Relaxed structures: amorphous As34Sb8Te58

A learned potential made each cell by melting and quenching, and DFT then relaxed it at 0 K.

A cell of the glass, with its volume free (As34Sb8Te58), relaxed in r2SCAN+rVV10:
100
Lattice="14.8564 0 0 0 14.8564 0 0 0 14.8564" pbc="T T T"
As 7.061 7.726 0.061
Te 4.26 0.179 0.212
Te 14.098 2.077 0.469
As 7.215 2.425 0.45
As 3.326 8.701 0.525
Te 9.194 12.14 0.65
Sb 10.598 4.969 0.778
As 5.862 11.553 0.888
As 6.784 0.013 1
Te 9.704 2.272 1.348
Te 4.579 5.541 1.301
Te 11.547 8.461 1.447
As 3.542 11.006 1.43
Te 1.037 3.974 1.576
Sb 14.816 12.394 1.568
Te 6.949 9.468 2.018
Te 0.583 0.156 2.267
Te 5.927 3.468 2.528
Te 14.573 8.284 2.674
Te 12.596 4.983 2.822
Te 3.807 0.098 3.272
Te 8.695 5.762 3.264
Te 12.648 11.926 3.355
As 6.455 0.204 3.481
As 12.189 14.438 3.779
Te 1.886 7.151 3.946
Te 10.209 8.24 3.967
As 9.704 14.302 3.99
As 11.612 2.912 4.054
As 9.212 11.886 4.195
Te 6.606 12.556 4.366
Te 2.142 12.214 4.67
Te 5.528 7.157 4.812
Te 4.298 9.73 5.086
Te 3.756 4.234 5.231
As 0.387 10.258 5.232
Te 9.599 4.208 5.335
Te 2.846 1.596 5.637
Te 13.771 2.523 5.563
Te 0.852 5.196 5.712
Te 13.147 6.761 5.828
As 2.117 8.689 6.137
Te 11.625 9.808 6.193
Te 13.012 14.743 6.245
Te 8.803 14.732 6.436
As 8.862 7.741 6.629
As 9.733 11.524 6.645
As 1.988 13.568 6.948
As 6.762 6.423 7.006
Te 6.451 2.149 7.088
As 7.84 9.941 7.145
As 10.291 1.804 7.322
Te 4.539 14.07 7.427
Te 14.252 11.174 7.514
Sb 12.042 5.001 7.795
As 5.444 8.136 8.246
As 4.731 3.853 8.267
Te 2.25 2.808 8.416
As 1.946 11.522 8.357
As 8.441 3.046 8.551
Sb 14.393 7.988 8.698
Te 5.029 11.623 8.723
Te 10.186 6.985 8.793
Te 3.525 6.528 9.04
As 10.804 0.509 9.416
As 8.502 9.824 9.526
As 14.478 1.452 9.838
Te 13.914 5.458 9.892
Te 1.964 8.565 10.072
Te 13.749 13.78 10.06
Te 7.484 12.169 10.191
As 8.528 1.292 10.3
Sb 3.247 0.822 10.38
As 6.618 8.408 10.422
As 7.443 6.032 10.514
Te 1.499 12.917 10.548
Te 5.494 2.861 10.737
Te 13.419 9.776 10.731
Te 12.092 2.329 10.787
Te 10.386 12.391 11.686
Te 1.062 1.592 12.079
Te 9.245 2.855 12.244
Te 5.498 5.212 12.212
Te 9.388 5.981 12.299
As 4.065 11.848 12.472
Te 5.283 14.206 12.507
Te 12.699 7.956 12.674
Te 1.743 6.037 12.891
Te 8.753 8.758 13.053
As 6.024 10.737 13.418
Te 12.669 4.204 13.625
As 5.07 8.485 13.619
As 9.449 13.909 13.601
Te 1.565 9.69 13.688
Te 13.388 12.717 13.952
Sb 11.031 10.406 14.128
Sb 2.976 3.961 14.363
As 2.466 12.107 14.354
Sb 14.395 6.288 14.657
Te 11.737 14.855 14.716

A cell of the glass, with its volume free (As34Sb8Te58), relaxed in r2SCAN+rVV10:
100
Lattice="14.825 0 0 0 14.825 0 0 0 14.825" pbc="T T T"
As 9.641 5.73 0.033
Te 7.989 14.477 0.044
As 7.339 9.079 0.143
As 3.242 5.877 0.307
As 4.921 9.524 0.756
As 1.751 0.181 0.936
As 11.7 2.356 0.95
Te 1.077 2.721 0.91
As 9.256 2.407 1.336
As 14.271 14.282 1.347
Te 1.973 11.212 1.504
Te 5.787 1.582 1.584
Te 13.311 6.019 1.682
As 2.375 7.394 2.085
Te 10.773 10.098 2.302
Te 9.068 4.825 2.465
Te 8.41 8.474 2.491
As 14.718 12.26 2.73
Te 4.036 12.626 2.816
Sb 8.019 12.986 2.763
Te 4.122 3.415 2.914
Te 4.737 8.106 2.95
Sb 12.111 3.877 3.1
As 2.716 0.007 3.203
Te 10.656 13.819 3.41
Te 14.788 2.691 3.63
As 14.253 8.517 3.566
As 13.803 0.272 3.664
As 1.913 5.628 3.799
Te 6.53 0.229 3.97
As 5.743 4.871 4.395
As 0.909 13.731 4.465
Te 10.011 1.415 4.713
Te 12.002 9.426 4.732
Te 1.381 9.79 4.913
As 14.712 6.498 4.958
Te 11.369 5.736 5.627
Te 8.229 11.856 5.599
Te 3.734 6.116 5.676
As 6.233 10.173 5.657
Te 7.783 7.161 6.07
Te 2.617 1.951 6.152
Te 6.213 3.045 6.314
Te 13.852 11.604 6.495
Te 4.089 11.428 6.574
Te 12.029 1.46 6.72
As 8.778 3.677 6.71
As 1.213 7.857 6.671
As 13.01 4.003 6.758
Te 8.064 14.195 7.439
Te 11.488 12.794 7.532
As 6.836 8.919 7.786
Te 4.251 0.194 8.118
As 8.511 5.708 8.131
As 10.807 6.667 8.05
Te 13.863 8.456 8.067
Te 0.998 12.717 8.193
Te 1.969 3.542 8.287
Te 3.564 9.418 8.397
Te 9.164 9.898 8.526
Te 14.565 1.756 8.755
Te 8.956 2.132 8.843
Te 5.203 4.633 8.803
As 12.186 4.813 8.954
As 14.192 6.166 9.476
Te 6.378 13.471 9.56
Sb 1.122 10.394 9.825
As 3.883 2.112 9.909
Sb 12.809 13.634 9.921
As 7.363 3.741 10.329
Te 3.745 6.14 10.937
Te 13.067 10.94 10.876
Te 10.161 13.996 10.888
Te 13.117 2.568 10.965
Sb 8.371 11.007 11.064
Te 6.124 9.269 11.468
Te 2.269 0.761 11.631
Te 6.283 1.593 11.591
As 1.714 4.648 11.593
Te 9.75 6.989 11.636
Te 13.19 7.123 11.644
As 7.096 6.838 11.877
Te 2.651 11.422 12.14
Te 10.051 3.037 12.229
Te 4.591 13.735 12.662
Te 13.768 0.509 12.8
Te 10.137 9.474 12.776
As 2.58 2.858 13.174
Te 1.619 8.931 13.182
Sb 13.935 11.909 13.418
Sb 10.947 0.114 13.459
Te 5.188 3.345 13.545
Te 0.883 5.945 13.764
Te 6.787 12.243 13.752
As 4.366 7.728 13.906
As 8.438 3.675 14.158
Sb 12.015 4.53 14.223
As 6.679 6.76 14.308
Te 11.377 12.271 14.56
Te 14.058 9.386 14.657

A cell of the glass, with its volume free (As34Sb8Te58), relaxed in r2SCAN+rVV10:
100
Lattice="14.7889 0 0 0 14.7889 0 0 0 14.7889" pbc="T T T"
Te 2.163 5.776 0.107
As 14.45 10.646 0.196
Te 6.835 2.917 0.668
Te 5.057 13.876 0.732
Sb 0.542 0.304 0.762
Te 13.948 3.212 0.984
Te 1.749 12.346 1.029
Sb 7.952 0.307 1.133
As 10.898 10.091 1.213
As 3.931 9.631 1.614
Te 10.671 1.306 1.829
As 12.711 6.755 1.872
As 6.373 10.027 2.021
Te 12.818 11.814 1.961
Te 2.802 1.497 2.098
Te 4.28 7.121 2.437
As 1.404 3.744 2.527
Te 0.408 7.293 2.486
Te 8.913 7.12 2.553
Sb 9.958 4.277 2.711
Te 9.285 12.532 2.942
As 11.2 8.417 3.061
Te 6.355 3.747 3.416
As 12.45 4.964 3.619
As 5.369 11.616 3.627
Te 6.695 0.389 4.178
Te 13.525 1.048 4.273
Te 3.825 4.408 4.343
Te 0.46 11.537 4.575
As 0.342 3.135 4.731
As 7.338 12.66 4.684
Te 3.34 8.283 4.774
As 7.65 6.664 4.958
Sb 1.301 14.282 5.049
As 13.065 8.592 5.335
Te 10.526 13.808 5.312
As 8.94 1.201 5.399
Te 5.6 9.68 5.489
Te 8.921 4.487 5.684
Te 11.653 6.244 5.858
As 9.268 10.144 5.947
Te 2.705 2.368 6.049
Te 3.742 13.031 6.288
Te 12.394 2.486 6.589
Te 0.542 5.77 6.562
Te 11.798 10.559 6.588
As 2.021 10.981 6.635
Te 9.019 7.753 6.994
Te 5.758 2.499 7.272
Te 0.033 8.385 7.354
As 0.138 14.503 7.506
Te 5.203 6.323 7.812
Te 8.237 11.567 7.926
Te 11.298 0.268 7.999
Sb 8.067 0.791 7.962
Te 0.332 12.074 8.408
As 0.128 4.196 8.627
Te 2.057 0.837 8.913
Te 12.334 4.512 9.02
Te 3.087 7.619 9.005
Te 4.194 13.843 9.015
Te 11.212 8.683 9.234
Te 9.029 3.081 9.345
As 3.885 10.094 9.273
Sb 4.797 3.148 9.838
As 6.964 6.286 9.858
Te 11.447 12.37 9.958
As 9.344 10.653 10.131
As 1.047 5.378 10.616
Te 6.03 9.625 10.721
As 7.1 4.018 10.872
Te 1.832 10.645 10.929
Te 13.27 0.172 11.043
Te 10.059 6.79 11.02
Te 14.134 7.349 10.982
Te 7.757 12.751 11.344
Te 5.255 0.752 11.394
As 12.441 3.739 11.546
As 5.286 7.167 11.466
As 9.981 14.136 11.56
As 0.111 3.597 12.06
As 12.208 6.099 12.44
As 11.802 11.077 12.399
Te 3.861 4.518 12.935
Te 1.776 8.59 12.887
As 14.095 11.95 12.878
Te 1.769 0.539 12.988
Te 8.546 1.41 13.18
Sb 3.352 12.748 13.479
As 13.076 14.132 13.505
As 10.803 13.036 13.643
Te 6.685 6.919 13.718
Te 8.511 8.996 13.689
Te 4.239 9.769 13.826
As 14.531 5.126 13.992
Sb 4.188 1.804 14.068
As 10.861 2.356 14.193
Te 12.315 8.784 14.235
Te 10.186 4.879 14.615
Te 7.106 11.303 14.597

A cell of the glass, with its volume free (As34Sb8Te58), relaxed in r2SCAN+rVV10:
100
Lattice="14.8108 0 0 0 14.8108 0 0 0 14.8108" pbc="T T T"
As 8.354 6.742 0.018
Te 3.357 6.12 0.296
As 11.872 13.026 0.342
Te 11.28 2.912 0.378
Te 6.578 4.79 0.562
Te 0.735 11.378 0.592
As 13.302 0.169 0.717
Te 1.129 7.745 0.732
Te 3.723 12.582 0.807
Te 5.756 9.132 0.898
As 6.29 13.352 1.015
As 0.76 13.983 1.052
Te 7.594 11.066 1.381
As 13.034 4.482 1.616
Te 12.726 8.633 1.574
Te 0.213 2.746 1.835
Te 8.794 14.565 2.211
Te 9.549 6.125 2.321
Sb 2.561 4.281 2.444
Sb 13.515 11.151 2.735
As 11.249 12.773 2.71
Te 10.284 8.71 2.947
Te 10.177 2.412 3.154
Te 5.729 1.958 3.397
Te 0.962 6.324 3.561
Te 0.254 13.749 3.668
As 12.552 14.738 3.744
Te 5.277 6.132 3.802
Te 2.776 10.026 3.817
As 11.992 4.332 3.886
Te 5.672 10.932 4.47
As 6.024 14.418 4.606
Sb 7.272 7.772 4.752
As 13.777 2.943 4.864
Te 3.423 14.411 4.882
Sb 7.338 3.684 4.987
Te 8.498 11.463 5.281
Te 2.663 3.265 5.449
Sb 3.207 7.767 5.535
As 14.423 8.566 5.544
Te 13 10.752 5.603
As 0.495 4.718 5.715
Te 9.083 1.634 5.926
Te 11.761 13.973 6.157
Sb 10.434 8.663 6.303
Sb 3.181 11.954 6.323
Te 12.685 6.923 6.627
Te 8.788 6.302 6.651
Te 5.617 9.162 6.741
As 0.399 0.469 6.769
As 6.785 0.206 6.915
Te 12.508 3.141 7.212
Te 5.728 3.57 7.361
Te 1.287 8.993 7.538
Sb 8.539 13.048 7.588
Te 0.806 12.901 7.743
As 13.014 0.717 7.941
Te 2.202 1.997 8.083
Te 4.669 13.691 8.346
Te 3.382 5.626 8.652
As 7.732 3.632 9.048
Te 12.545 10.4 8.979
As 1.01 4.341 9.059
Te 9.905 9.616 9.056
Te 6.601 11.98 9.362
Te 6.328 7.662 9.493
Te 10.617 5.261 9.64
As 3.69 8.032 9.727
As 12.737 12.898 9.935
Te 13.271 6.073 10.02
Te 7.506 1.338 10.411
Te 10.533 1.429 10.604
As 0.423 10.465 10.69
Te 4.547 1.326 10.804
Te 6.731 5.209 11.018
Te 10.432 13.493 11.051
Te 2.896 11.268 11.226
As 9.532 7.018 11.299
Te 1.388 3.215 11.432
As 1.039 6.875 11.522
As 11.644 8.212 11.997
As 13.783 12.027 12.011
As 3.427 7.313 12.093
As 13.048 4.731 12.304
Te 0.734 13.953 12.288
Te 8.139 10.548 12.399
As 4.508 3.138 12.721
As 0.302 8.922 12.716
Te 6.243 8.608 12.895
Te 13.619 1 13.081
As 0.554 5.075 13.13
As 9.759 5.41 13.249
As 2.683 9.45 13.237
Te 7.17 2.982 13.257
Te 6.488 13.87 13.277
As 3.873 14.156 13.427
As 11.958 6.465 13.733
Te 10.301 9.608 13.837
Te 9.815 14.685 14.493
Te 3.402 1.669 14.624

A cell of the glass, with its volume free (As34Sb8Te58), relaxed in r2SCAN+rVV10:
100
Lattice="14.8656 0 0 0 14.8656 0 0 0 14.8656" pbc="T T T"
As 14.161 6.87 0.09
Te 7.066 3.597 0.19
Te 3.688 8.687 0.174
Te 4.004 1.756 0.343
As 1.838 0.243 0.503
Te 10.396 2.227 0.53
Sb 12.31 8.822 0.536
Sb 12.744 0.635 0.734
Te 8.342 8.145 0.708
Te 0.121 2.347 0.796
Sb 7.917 11.177 1.136
Te 11.179 12.182 1.181
As 13.853 12.556 1.244
Te 14.593 10.048 1.712
Te 7.696 14.318 1.696
Te 3.896 12.988 1.913
Te 10.711 4.858 1.955
Te 5.482 10.296 2.399
Te 0.069 6.197 2.505
As 6.859 4.519 2.703
Te 5.139 6.451 2.7
Te 10.891 7.907 2.878
As 7.073 8.185 3.049
As 5.699 14.294 3.374
As 5.274 2.78 3.515
As 3.027 3.863 3.592
Te 14.302 13.508 3.673
Te 2.034 7.964 3.816
Te 10.583 12.577 3.853
Te 11.206 0.509 3.998
Te 2.136 1.441 4.003
Te 12.316 3.916 4.021
Te 1.363 11.695 4.292
Te 8.285 1.941 4.819
Te 12.953 7.735 4.841
Te 6.832 12.558 5.135
Te 8.532 6.066 5.288
As 4.369 11.667 5.575
As 1.221 6.249 5.68
Te 4.551 9.007 5.652
Te 0.161 2.257 5.781
As 6.114 3.163 5.826
As 3.261 4.794 5.887
Te 9.718 9.998 5.98
Sb 10.294 4.02 6.175
As 11.263 0.482 6.666
Te 5.155 0.89 6.811
Te 0.866 13.633 6.942
As 11.609 8.507 6.976
As 12.077 13.046 7.019
Sb 8.562 0.405 7.233
Te 0.18 10.904 7.313
As 1.75 3.577 7.433
Te 9.86 6.634 7.747
Te 13.076 4.028 7.935
As 10.026 11.863 7.859
Te 1.154 7.444 7.953
Te 4.168 12.335 8.121
Te 5.397 6.209 8.345
As 6.752 11.854 8.301
Sb 4.065 8.74 8.499
Te 3.423 1.977 8.671
Te 8.862 2.736 8.866
Te 6.866 9.426 9.203
Te 0.048 14.787 9.338
Sb 11.646 2.207 9.431
As 12.643 13.512 9.383
As 11.125 10.346 9.498
As 13.48 11.205 9.65
Te 12.462 6.408 10.119
Te 6.974 13.674 10.238
As 3.847 5.482 10.329
As 9.625 13.686 10.33
Te 1.537 10.898 10.708
Te 1.215 4.582 10.94
As 11.768 4.242 11.381
Te 7.918 5.575 11.549
As 10.111 11.541 11.494
Te 4.267 7.651 11.735
As 5.048 3.838 11.756
Te 8.975 8.11 11.76
Te 3.976 13.81 11.798
As 3.874 11.154 11.971
Te 9.768 0.535 12.444
As 11.467 7.512 12.441
Te 7.124 1.249 12.544
Te 13.965 3.362 12.562
Te 12.411 12.005 12.792
Te 1.421 14.493 12.768
Te 13.046 14.766 12.789
As 2.826 3.29 12.858
Te 0.492 10.147 13.225
As 2.171 7.232 13.314
As 5.982 5.472 13.445
Te 7.067 11.673 13.407
As 10.753 5.402 13.457
As 2.768 11.033 14.23
Sb 5.751 14.142 14.359
Te 2.945 5.11 14.746
As 12.776 4.793 14.811

A cell of the glass, with its volume free (As34Sb8Te58), relaxed in r2SCAN+rVV10:
100
Lattice="14.8659 0 0 0 14.8659 0 0 0 14.8659" pbc="T T T"
Sb 5.765 7.707 0.038
Te 14.583 5.565 0.26
Sb 14.349 9.143 0.295
Te 7.7 9.738 0.35
Te 11.891 4.822 0.56
Te 3.174 9.144 0.699
Te 14.492 1.679 0.798
Te 6.05 2.082 1.219
Te 14.663 11.841 1.15
Te 11.664 9.08 1.575
Te 3.303 13.198 1.615
Te 10.501 13.539 1.67
As 0.849 3.824 1.836
Te 8.747 5.849 2.111
As 12.117 3.027 2.561
Te 7.028 12.762 2.592
As 3.715 10.812 2.713
Sb 12.305 11.597 2.751
As 14.752 14.805 2.795
Te 2.917 6.794 2.887
As 6.287 5.944 3.013
Sb 8.805 8.834 2.966
As 14.057 4.223 3.614
Te 0.661 8.24 3.649
As 8.356 2.985 3.717
As 1.753 1.185 3.827
Te 6.104 8.436 3.909
As 1.588 10.728 4.022
Te 8.958 11.584 4.254
As 5.843 14.371 4.323
As 13.103 0.946 4.384
Te 4.671 3.064 4.573
Te 10.702 3.676 4.837
Sb 12.194 6.979 4.782
As 6.837 4.511 5.008
As 0.05 2.472 5.18
Te 2.989 5.164 5.349
Te 7.815 0.931 5.381
Te 13.024 9.627 5.649
Te 1.837 14.14 5.622
Te 9.499 7.162 5.704
Te 3.094 9.968 6.147
Te 5.958 12.506 6.191
Te 13.201 13.89 6.178
As 1.811 7.711 6.591
As 10.738 14.61 6.841
Sb 9.755 9.722 6.92
Te 13.485 5.772 6.984
Sb 5.735 7.334 7.066
Te 2.174 1.635 7.709
As 4.001 13.303 7.813
Sb 14.352 8.357 7.923
Te 0.872 11.441 8.058
Te 8.259 3.424 8.246
Te 5.689 4.555 8.313
As 13.798 1.577 8.373
Te 7.26 9.367 8.351
Te 4.831 0.845 8.534
Te 10.218 12.722 8.564
Te 11.165 1.622 8.702
Te 3.463 7.624 8.785
Te 1.708 4.22 8.963
Te 7.616 13.771 9.045
Te 11.3 8.803 9.155
Te 13.453 12.412 9.421
As 14.176 3.634 9.823
Te 4.678 11.597 9.811
As 9.333 7.197 9.947
As 1.619 14.582 10.059
As 14.061 0.019 10.281
As 2.248 10.685 10.289
Te 10.931 5.172 10.66
As 8.837 3.514 10.854
As 5.331 4.162 10.949
Te 0.087 6.831 11.098
As 7.365 5.407 11.357
As 9.728 10.763 11.431
As 8.625 14.405 11.397
As 2.15 1.795 11.461
As 3.777 6.01 11.716
Te 5.388 8.102 12.09
Te 1.52 12.58 12.065
Te 14.667 2.636 12.233
Te 6.534 0.877 12.28
Te 12.465 7.449 12.282
As 4.026 13.744 12.337
Te 9.129 8.372 12.356
Te 13.397 10.145 12.628
Te 11.991 13.551 12.594
Te 1.641 8.363 12.88
Te 8.008 12.24 12.852
As 11.09 11.251 13.439
Te 2.823 0.735 13.773
As 5.914 3.645 13.977
Te 7.956 5.412 14.044
Te 3.698 5.046 14.228
Te 5.046 12.475 14.403
Te 9.825 1.893 14.455
As 7.609 0.426 14.715
As 11.778 0.123 14.805
